Relaxed point defects in GaCuTi2Ir4 (P4/mmm)

Each is one defect in a periodic cell, named by the atoms that it adds and removes. Nearby atoms may have rearranged, and its site needn't be the most stable one. Unless it was free, the lattice is the bulk crystal's, which may come from another functional.

One interstitial H atom (Cu4Ga4HIr16Ti8, net moment 0.3 μB), relaxed in r2SCAN with the lattice free:
33
Lattice="8.3984 8.4029 0.0001 -20.9961 -21.0071 -6.3968 -8.3984 0 0" pbc="T T T"
Ga -25.176 -16.847 -6.382
Ti -23.049 -14.717 -6.375
Ti -18.905 -14.717 -6.375
Ga -16.778 -12.588 -6.382
Ir -12.578 -10.516 -4.957
Ir -20.977 -14.717 -4.772
Ir -16.778 -14.717 -4.822
Ir -18.885 -12.611 -4.824
Ir -14.671 -12.611 -4.824
Ir -16.778 -10.516 -4.796
Ir -14.671 -8.42 -4.824
Ir -10.486 -8.42 -4.824
Cu -18.884 -10.516 -3.204
Cu -14.671 -10.516 -3.204
H -12.578 -10.516 -3.204
Ti -16.778 -8.397 -3.204
Ti -12.578 -8.414 -3.204
Cu -14.703 -6.314 -3.204
Cu -10.454 -6.314 -3.204
Ti -12.578 -4.215 -3.204
Ti -8.379 -4.231 -3.204
Ir -10.486 -4.209 -1.585
Ir -6.272 -4.209 -1.585
Ir -8.379 -2.113 -1.612
Ir -6.272 -0.017 -1.585
Ir -2.088 -0.017 -1.585
Ir -4.18 2.089 -1.637
Ir 0.019 2.089 -1.586
Ir -4.18 -2.113 -1.452
Ga -8.379 -0.041 -0.026
Ti -6.252 2.089 -0.033
Ti -2.108 2.089 -0.033
Ga 0.019 4.218 -0.026
